Relaxed structures: amorphous Mo50Nb32Ni18

A learned potential made each cell by melting and quenching, and DFT then relaxed it at 0 K.

A cell of the glass, with its volume free (Mo50Nb32Ni18), relaxed in r2SCAN:
100
Lattice="11.6351 0 0 0 11.6351 0 0 0 11.6351" pbc="T T T"
Mo 3.32 0.085 0.134
Mo 8.552 1.005 0.059
Mo 3.917 6.575 0.052
Nb 7.611 9.679 0.215
Ni 9.429 7.92 0.337
Ni 10.855 5.999 0.373
Mo 4.91 9.562 0.453
Ni 4.481 2.415 0.713
Nb 6.686 7.237 0.868
Mo 10.111 10.701 0.897
Nb 11.117 1.493 1.108
Ni 8.978 3.42 1.293
Mo 1.563 6.612 1.319
Mo 2.537 9.125 1.251
Nb 0.206 4.043 1.395
Mo 6.134 4.771 1.492
Nb 3.184 4.536 1.552
Mo 6.729 2.223 1.933
Mo 2.282 2.097 2.112
Mo 0.059 8.933 2.121
Mo 8.774 5.77 2.205
Mo 1.229 11.483 2.342
Mo 7.402 11.192 2.42
Mo 4.536 0.245 2.544
Mo 4.196 7.299 2.532
Nb 8.902 8.616 2.723
Mo 9.11 1.421 2.923
Mo 11.163 6.551 2.976
Nb 5.985 9.124 2.962
Nb 4.638 2.895 3.441
Ni 6.727 6.585 3.458
Mo 10.518 11.077 3.633
Nb 10.344 4.013 3.767
Nb 2.894 9.988 3.805
Nb 1.767 4.606 3.883
Mo 0.394 1.973 4.038
Mo 7.499 3.801 3.971
Mo 1.921 7.427 4.02
Nb 4.688 5.496 4.474
Mo 6.861 1.344 4.614
Nb 8.98 6.602 4.85
Mo 10.937 8.743 4.814
Nb 2.956 1.237 4.888
Nb 8.338 10.352 4.895
Nb 5.472 10.868 4.998
Ni 0.937 11.04 4.997
Ni 6.899 8.157 5.249
Mo 9.627 1.685 5.402
Nb 4.364 8.235 5.406
Ni 5.468 3.056 5.726
Ni 3.239 3.76 5.839
Mo 11.606 6.203 5.788
Mo 0.605 3.47 6.103
Mo 6.95 5.243 6.063
Ni 9.508 4.258 6.159
Mo 1.457 8.867 6.28
Nb 2.755 6.153 6.52
Ni 7.613 2.761 6.744
Mo 3.248 10.912 6.726
Mo 10.597 10.769 6.898
Nb 0.773 0.893 6.992
Mo 8.085 0.158 7.125
Mo 8.391 8.934 7.172
Mo 5.625 0.968 7.272
Ni 9.022 6.363 7.364
Mo 5.848 9.628 7.391
Mo 5.791 6.948 7.577
Nb 3.155 2.2 7.755
Mo 10.01 2.254 7.814
Mo 10.678 8.109 7.803
Nb 5.307 4.221 7.931
Ni 3.474 8.518 7.896
Nb 11.148 4.825 8.132
Ni 2.31 4.493 8.247
Mo 1.233 7.152 8.476
Nb 8.168 4.506 8.661
Mo 1.085 9.997 8.665
Ni 0.756 2.766 8.876
Ni 3.658 6.333 9.059
Mo 7.757 1.66 9.207
Ni 2.089 0.597 9.292
Nb 4.076 10.732 9.373
Nb 8.031 7.804 9.498
Mo 6.839 10.766 9.465
Nb 9.644 10.16 9.64
Mo 4.771 1.616 9.725
Ni 10.289 6.371 9.711
Nb 11.029 0.791 9.795
Mo 5.31 8.263 9.868
Mo 6.021 5.722 10.177
Mo 2.612 8.403 10.403
Nb 3.992 4.065 10.471
Mo 10.19 3.375 10.556
Nb 1.273 5.264 10.554
Nb 0.021 8.188 10.902
Mo 6.855 3.241 10.97
Nb 1.793 2.393 11.089
Nb 8.563 5.41 11.271
Mo 0.933 10.751 11.258
Mo 6.035 0.452 11.617

A cell of the glass, with its volume free (Mo50Nb32Ni18), relaxed in r2SCAN:
100
Lattice="11.643 0 0 0 11.643 0 0 0 11.643" pbc="T T T"
Nb 10.074 9.216 0
Mo 4.531 4.085 0.209
Nb 2.997 6.611 0.176
Nb 7.231 3.778 0.318
Nb 8.136 0.136 0.419
Mo 5.636 1.433 0.46
Ni 0.784 10.263 0.573
Mo 10.615 0.339 0.875
Mo 8.08 6.714 0.876
Mo 2.952 2.049 1.222
Mo 9.922 4.692 1.158
Nb 5.562 10.459 1.327
Nb 0.692 7.927 1.543
Mo 2.968 9.257 1.596
Mo 5.514 7.959 1.763
Nb 0.108 2.739 1.975
Ni 0.54 5.379 1.995
Mo 8.547 2.454 2.076
Mo 2.866 4.401 2.243
Nb 5.509 5.521 2.264
Nb 8.245 9.696 2.353
Nb 1.2 0.011 2.548
Ni 10.838 9.852 2.514
Mo 5.468 2.906 2.736
Ni 7.935 4.779 2.804
Nb 10.01 7.003 2.764
Mo 4.054 0.175 2.873
Mo 6.774 0.583 2.981
Mo 2.799 6.889 3.136
Nb 9.787 0.751 3.354
Nb 7.481 7.299 3.703
Mo 2.754 2.128 3.779
Nb 10.33 3.985 4.122
Ni 0.371 6.551 4.112
Mo 1.119 8.932 4.117
Mo 3.563 9.459 4.249
Mo 6.091 9.779 4.38
Mo 1.462 4.311 4.457
Mo 4.88 7.051 4.542
Mo 7.672 2.611 4.59
Mo 9.371 9.072 4.565
Ni 0.311 1.851 4.723
Nb 4.191 4.311 4.969
Ni 2.093 11.491 4.977
Mo 6.819 5.151 5.109
Nb 11.284 10.854 5.081
Mo 8.042 11.254 5.25
Nb 5.31 1.11 5.402
Ni 9.116 6.484 5.586
Nb 2.372 6.916 5.959
Nb 9.673 1.635 6.175
Ni 11.576 5.5 6.156
Ni 6.674 7.625 6.217
Nb 11.177 7.942 6.219
Nb 2.535 2.095 6.321
Ni 9.068 4.255 6.304
Mo 4.395 8.671 6.648
Ni 3.765 11.107 6.592
Mo 6.64 3.227 6.816
Ni 2.281 4.654 6.973
Mo 11.431 3.309 7.149
Mo 0.55 0.622 7.188
Nb 1.595 9.556 7.211
Nb 6.397 10.408 7.269
Nb 5.001 5.874 7.375
Nb 8.617 8.415 7.367
Mo 10.004 10.623 7.36
Ni 4.214 3.358 7.6
Mo 7.577 1.01 7.84
Nb 7.619 5.745 7.986
Mo 4.956 1.021 8.23
Mo 10.172 5.947 8.249
Mo 8.908 3.302 8.643
Mo 1.03 6.259 8.649
Nb 1.62 2.949 8.827
Mo 3.289 7.457 8.847
Ni 4.025 10.024 8.777
Mo 2.344 0.143 8.851
Mo 6.17 8.333 8.905
Mo 11.006 8.517 8.981
Nb 10.289 1.282 9.295
Mo 6.102 3.633 9.408
Mo 3.56 4.888 9.477
Mo 8.586 10.465 9.465
Mo 0.124 10.861 9.848
Mo 8.611 7.496 10.005
Mo 11.034 3.951 10.057
Mo 5.868 11.183 10.142
Ni 7.553 1.59 10.207
Mo 3.695 2.124 10.275
Mo 1.618 8.778 10.329
Ni 8.692 5.065 10.436
Nb 5.848 6.303 10.567
Mo 4.387 8.789 10.968
Mo 0.828 1.525 11.147
Nb 11.069 6.497 11.13
Ni 9.554 2.512 11.424
Nb 1.572 4.289 11.405
Mo 7.144 9.039 11.408
Nb 3.132 11.305 11.466

A cell of the glass, with its volume free (Mo50Nb32Ni18), relaxed in r2SCAN:
100
Lattice="11.6533 0 0 0 11.6533 0 0 0 11.6533" pbc="T T T"
Mo 7.806 1.466 0.151
Nb 5.898 7.758 0.374
Mo 3.185 2.56 0.538
Mo 4.96 0.612 0.831
Nb 3.312 7.206 0.945
Mo 10.396 8.044 1.046
Nb 8.953 10.74 0.959
Mo 4.806 5.169 1.309
Mo 6.13 3.194 1.359
Nb 9.244 3.364 1.41
Ni 2.235 9.572 1.372
Mo 0.188 10.897 1.374
Mo 6.422 10.284 1.559
Nb 0.789 2.21 1.766
Mo 1.867 4.721 1.883
Mo 7.992 5.878 2.052
Mo 2.911 0.152 2.22
Mo 10.943 5.224 2.156
Nb 0.913 7.615 2.467
Nb 9.948 0.922 2.602
Mo 4.329 9.353 2.632
Mo 7.004 1.369 2.685
Mo 7.904 8.498 2.69
Nb 3.997 2.483 3.099
Mo 5.638 7.174 3.207
Mo 10.576 9.851 3.23
Ni 5.128 11.53 3.467
Mo 6.478 4.256 3.731
Mo 3.537 5.472 3.664
Ni 1.634 9.912 3.68
Mo 9.949 7.209 3.756
Mo 7.971 11.061 3.875
Nb 1.055 0.597 3.995
Mo 10.84 2.901 4.203
Mo 0.556 5.989 4.506
Nb 3.193 7.996 4.512
Nb 1.73 3.509 4.571
Mo 9.191 4.835 4.695
Mo 8.356 2.179 4.765
Mo 6.182 9.567 5.138
Nb 5.879 1.224 5.322
Nb 7.448 6.849 5.285
Mo 9.087 9.142 5.306
Nb 10.487 0.049 5.447
Nb 0.325 8.672 5.545
Mo 4.207 3.625 5.606
Ni 5.05 6.024 5.583
Nb 3.732 10.71 5.6
Ni 2.914 1.409 5.704
Ni 0.524 1.847 6.294
Ni 1.219 10.962 6.29
Nb 6.639 4.005 6.385
Nb 2.427 6.078 6.417
Nb 11.597 4.559 6.622
Mo 10.205 7.067 6.593
Mo 8.275 11.328 6.592
Mo 4.926 8.169 6.862
Ni 2.495 8.717 6.944
Nb 9.654 2.648 6.993
Ni 2.243 3.317 7.193
Ni 7.377 1.774 7.531
Ni 10.3 9.654 7.62
Mo 6.014 10.861 7.64
Nb 8.583 5.474 7.716
Nb 4.7 1.753 7.801
Ni 6.195 6.32 7.791
Nb 7.776 8.635 7.82
Mo 2.132 0.788 8.065
Nb 4.164 4.733 8.207
Mo 0.689 7.28 8.187
Mo 11.093 0.326 8.28
Mo 3.71 10.3 8.506
Ni 1.601 5.019 8.801
Mo 1.153 9.862 8.753
Mo 0.086 2.629 8.895
Ni 6.692 3.912 8.851
Mo 10.679 5.076 9.071
Ni 5.638 8.466 9.301
Nb 8.644 11.369 9.339
Mo 2.998 7.472 9.368
Nb 10.23 7.755 9.518
Ni 6.488 1.354 9.594
Mo 2.559 2.761 9.648
Nb 8.816 2.9 9.83
Ni 7.544 6.829 9.755
Ni 4.115 0.69 10.095
Mo 5.135 6.119 10.119
Nb 6.328 10.656 10.438
Mo 5.068 3.156 10.548
Mo 10.706 10.176 10.465
Nb 1.624 0.188 10.894
Mo 2.9 4.979 10.971
Nb 10.598 1.181 11.212
Mo 0.607 6.228 11.208
Nb 8.258 8.57 11.242
Mo 0.997 8.668 11.189
Nb 3.851 9.819 11.169
Mo 0.164 3.682 11.305
Mo 7.209 4.829 11.298
Mo 9.576 5.606 11.306

A cell of the glass, with its volume free (Mo50Nb32Ni18), relaxed in r2SCAN:
100
Lattice="11.6534 0 0 0 11.6534 0 0 0 11.6534" pbc="T T T"
Mo 5.954 10.21 0.074
Nb 8.658 2.715 0.158
Nb 9.837 11.191 0.197
Mo 5.81 1.882 0.341
Mo 8.557 5.757 0.428
Nb 2.886 11.002 0.352
Mo 2.953 2.296 0.651
Mo 2.189 4.874 0.664
Mo 8.167 8.489 0.786
Ni 0.706 0.56 1.091
Mo 4.836 4.502 1.242
Mo 0.021 9.62 1.24
Nb 1.447 7.357 1.341
Ni 6.053 7.082 1.432
Ni 0.63 3.095 1.503
Nb 7.799 0.135 1.65
Ni 10.342 1.785 1.725
Mo 10.182 7.18 1.822
Nb 4.14 8.819 1.865
Mo 4.614 11.639 2.085
Mo 7.141 3.417 2.217
Ni 9.84 4.283 2.308
Ni 3.77 6.452 2.48
Ni 9.391 9.673 2.502
Mo 6.688 9.483 2.937
Mo 1.938 10.109 2.906
Nb 2.296 1.231 3.035
Mo 4.625 2.657 2.992
Nb 0.331 5.472 3.048
Nb 7.764 6.16 2.981
Mo 2.637 4.217 3.153
Nb 11.171 11.603 3.459
Ni 5.502 5.19 3.559
Nb 6.476 0.738 3.679
Mo 11.371 8.616 3.733
Nb 9.006 2.101 3.819
Mo 0.206 2.553 3.95
Ni 10.028 6.133 4.287
Nb 2.448 7.548 4.309
Nb 5.534 7.661 4.347
Mo 4 10.285 4.379
Ni 8.49 4.354 4.491
Mo 8.761 10.862 4.517
Nb 8.616 8.273 4.959
Nb 6.261 3.357 5.195
Mo 4.529 1.195 5.324
Mo 2.935 3.15 5.389
Mo 1.651 0.45 5.475
Ni 10.455 3.762 5.541
Mo 1.064 5.114 5.603
Ni 6.964 5.885 5.578
Nb 6.241 10.196 5.756
Ni 7.591 1.009 5.904
Nb 4.227 5.651 5.86
Mo 11.523 7.428 5.975
Mo 1.763 9.644 6.06
Nb 10.261 1.137 6.193
Mo 10.805 10.09 6.152
Ni 0.79 2.637 6.526
Nb 9.297 5.768 6.697
Mo 4.23 8.543 6.73
Mo 8.16 3.231 6.97
Ni 4.012 11.084 6.997
Mo 2.26 7.211 7.339
Nb 6.888 7.739 7.405
Mo 8.202 10.525 7.393
Mo 4.977 3.417 7.548
Mo 6.138 0.933 7.752
Mo 9.662 8.272 7.843
Nb 3.003 1.74 7.852
Nb 2.294 4.536 7.857
Nb 0.587 0.357 7.986
Nb 10.772 3.427 8.107
Mo 6.764 5.121 8.26
Mo 0.448 8.846 8.535
Nb 11.406 6.031 8.551
Mo 4.545 6.284 8.716
Mo 5.753 9.893 8.679
Mo 9.126 1.534 8.932
Nb 2.608 10.328 8.867
Mo 10.13 10.778 8.966
Mo 6.715 2.69 9.565
Mo 8.793 6.618 9.648
Ni 8.985 4.169 9.664
Mo 1.22 3.452 9.842
Nb 4.621 0.455 9.948
Mo 8.217 9.314 9.914
Nb 1.895 6.453 10.048
Ni 2.072 1.119 10.228
Nb 4.029 3.764 10.156
Mo 7.477 0.083 10.268
Mo 4.177 8.861 10.339
Mo 6.465 7.472 10.472
Mo 0.506 10.807 10.544
Nb 11.167 1.932 10.796
Mo 10.709 8.051 10.838
Mo 6.471 4.834 10.994
Ni 1.77 8.746 11.006
Mo 4.11 6.594 11.49
Nb 11.2 5.059 11.59

A cell of the glass, with its volume free (Mo50Nb32Ni18), relaxed in r2SCAN:
100
Lattice="11.6476 0 0 0 11.6476 0 0 0 11.6476" pbc="T T T"
Ni 2.018 0.125 0.098
Ni 1.676 2.752 0.321
Nb 10.615 3.856 0.253
Mo 4.606 11.52 0.305
Mo 9.681 9.67 0.373
Nb 11.103 0.976 0.548
Nb 6.028 4.59 0.478
Ni 8.725 1.811 0.697
Mo 0.42 9.965 0.853
Mo 7.503 11.218 0.883
Mo 8.669 6.31 1.054
Mo 5.415 9.047 1.088
Mo 1.33 5.225 1.17
Ni 1.323 7.851 1.221
Mo 3.697 6.867 1.403
Mo 6.016 2.069 1.574
Mo 3.729 3.747 1.973
Mo 8.433 3.927 2
Nb 3.194 1.093 2.223
Nb 6.269 6.52 2.31
Mo 10.482 7.892 2.383
Nb 2.821 9.857 2.382
Ni 0.962 3.015 2.552
Mo 7.765 8.872 2.626
Mo 9.637 10.977 2.648
Mo 5.7 11.13 2.636
Mo 0.614 0.35 2.762
Mo 10.264 2.138 2.823
Nb 10.876 5.025 2.927
Ni 7.809 1.393 3.201
Nb 1.989 6.971 3.425
Mo 0.48 9.381 3.658
Nb 4.9 8.273 3.806
Nb 6.598 4.078 3.893
Mo 5.213 1.871 4.098
Nb 3.941 5.007 4.08
Nb 8.683 6.329 4.137
Ni 1.298 4.689 4.311
Mo 2.616 2.292 4.389
Ni 9.002 3.453 4.568
Mo 9.709 9.051 4.636
Nb 7.192 10.79 4.611
Nb 4.383 10.861 4.869
Mo 1.824 11.392 4.854
Mo 11.561 2.288 5.086
Ni 5.888 6.244 5.13
Ni 2.539 8.785 5.174
Ni 11.054 11.269 5.161
Nb 9.139 0.957 5.334
Mo 0.08 7.181 5.314
Mo 7.323 8.23 5.713
Nb 10.741 4.82 5.928
Mo 6.849 2.257 6.047
Mo 3.247 6.445 6.082
Ni 4.922 8.509 6.335
Mo 2.237 3.706 6.379
Mo 8.009 5.031 6.442
Mo 3.987 1.319 6.619
Mo 5.111 3.959 6.647
Nb 0.024 9.48 6.776
Mo 8.817 10.165 6.902
Ni 9.448 2.798 6.963
Mo 9.315 7.311 6.953
Mo 2.96 10.267 7.147
Mo 1.491 0.763 7.254
Nb 6.048 10.772 7.448
Ni 1.043 5.523 7.45
Ni 1.881 7.881 7.559
Nb 6.004 6.308 7.67
Nb 10.606 0.29 7.865
Mo 0.139 3.021 7.854
Ni 8.046 1.005 7.95
Mo 7.59 3.521 8.439
Mo 3.355 5.688 8.534
Mo 5.509 1.591 8.576
Nb 11.366 7.116 8.581
Mo 7.069 8.549 8.568
Nb 3.032 2.994 8.673
Nb 4.045 8.544 8.761
Mo 10.113 4.719 8.865
Mo 9.864 9.003 9.256
Mo 3.539 11.606 9.311
Nb 1.22 9.958 9.416
Mo 5.498 4.321 9.591
Mo 9.816 2.223 9.748
Nb 8.248 6.324 9.663
Nb 8.349 11.024 9.786
Nb 1.004 1.469 9.866
Mo 0.839 4.505 10.025
Mo 5.835 10.155 10.238
Ni 10.85 11.209 10.262
Nb 1.99 7.156 10.468
Nb 6.936 1.798 10.667
Nb 5.31 7.043 10.721
Ni 8.259 4.078 10.931
Mo 3.275 4.829 11.108
Nb 4.028 2.287 11.17
Mo 3.194 9.329 11.281
Nb 10.848 6.912 11.399
Mo 7.645 8.328 11.387

A cell of the glass, with its volume free (Mo50Nb32Ni18), relaxed in r2SCAN:
100
Lattice="11.6437 0 0 0 11.6437 0 0 0 11.6437" pbc="T T T"
Mo 2.237 6.769 0.001
Mo 11.292 8.512 0.016
Mo 6.891 4.654 0.089
Nb 2.518 1.712 0.271
Mo 3.611 4.274 0.274
Mo 4.368 9.004 0.345
Nb 5.588 2.364 0.429
Mo 0.394 11.112 0.389
Mo 0.681 3.651 0.504
Mo 9.864 4.232 0.65
Mo 5.149 6.546 0.577
Mo 7.356 0.116 0.774
Nb 8.878 6.796 0.893
Nb 7.22 9.01 1.043
Ni 2.705 11.012 1.415
Mo 0.318 6.083 1.622
Mo 9.64 9.892 1.63
Nb 9.998 1.16 1.773
Nb 1.673 8.72 2.005
Ni 0.945 1.462 2.123
Mo 8.015 3.543 2.168
Mo 5.34 11.109 2.331
Mo 3.33 6.539 2.389
Ni 3.768 1.49 2.512
Mo 5.169 4.15 2.559
Mo 6.606 6.356 2.657
Nb 2.348 3.927 2.827
Ni 10.904 8.087 2.757
Mo 5.03 8.624 2.919
Ni 0.517 10.874 2.923
Mo 6.466 1.902 3.2
Mo 11.39 3.566 3.232
Mo 9.684 5.768 3.191
Nb 8.007 11.157 3.434
Nb 8.165 8.162 3.744
Nb 2.987 10.725 3.795
Mo 1.214 6.376 4.013
Ni 10.986 0.987 4.15
Nb 9.082 2.538 4.426
Nb 10.3 10.154 4.422
Mo 1.774 1.533 4.482
Ni 4.819 0.591 4.667
Nb 7.411 4.901 4.656
Nb 4.087 2.871 4.815
Nb 4.301 5.663 4.843
Mo 0.973 9.013 4.904
Ni 10.512 7.56 5.022
Mo 3.344 8.166 5.018
Nb 5.725 9.854 5.208
Ni 6.159 7.351 5.255
Ni 7.118 0.525 5.481
Mo 1.721 4.297 5.539
Nb 10.623 5.044 5.495
Ni 8.499 6.658 5.844
Ni 11.413 2.587 5.868
Ni 8.212 9.944 5.874
Mo 6.435 3.033 5.993
Nb 0.632 11.407 6.291
Mo 9.594 0.52 6.367
Mo 3.373 10.899 6.409
Ni 0.697 6.921 6.529
Mo 2.205 2.162 7.066
Mo 10.643 8.982 7.109
Nb 8.851 3.561 7.173
Nb 5.019 1.211 7.276
Mo 2.996 6.323 7.296
Mo 4.087 3.991 7.385
Nb 6.316 5.603 7.365
Mo 4.937 8.342 7.494
Ni 6.356 10.621 7.499
Ni 7.585 1.28 7.582
Mo 0.423 4.526 7.749
Nb 7.659 8.05 7.694
Nb 2.062 9.118 7.666
Mo 9.934 6.346 7.879
Mo 11.502 1.63 8.131
Mo 8.714 10.511 8.28
Mo 6.706 3.181 9.006
Nb 2.124 0.304 9.141
Ni 9.38 1.125 9.101
Nb 0.676 7.577 9.099
Mo 4.269 10.566 9.109
Nb 11.356 10.486 9.265
Nb 10.313 3.613 9.527
Ni 2.238 5.585 9.513
Mo 4.136 2.053 9.608
Nb 1.769 3.279 9.623
Nb 4.845 4.946 9.735
Mo 8.312 5.429 9.727
Mo 3.804 7.72 9.655
Nb 6.664 0.625 9.778
Mo 9.421 8.267 9.931
Nb 6.622 9.701 10.048
Mo 6.535 7.211 10.082
Nb 11.156 5.927 10.638
Mo 2.091 9.599 10.757
Mo 11.216 1.559 10.967
Mo 9.26 10.991 10.995
Mo 8.451 2.299 11.2
Mo 4.531 11.525 11.462
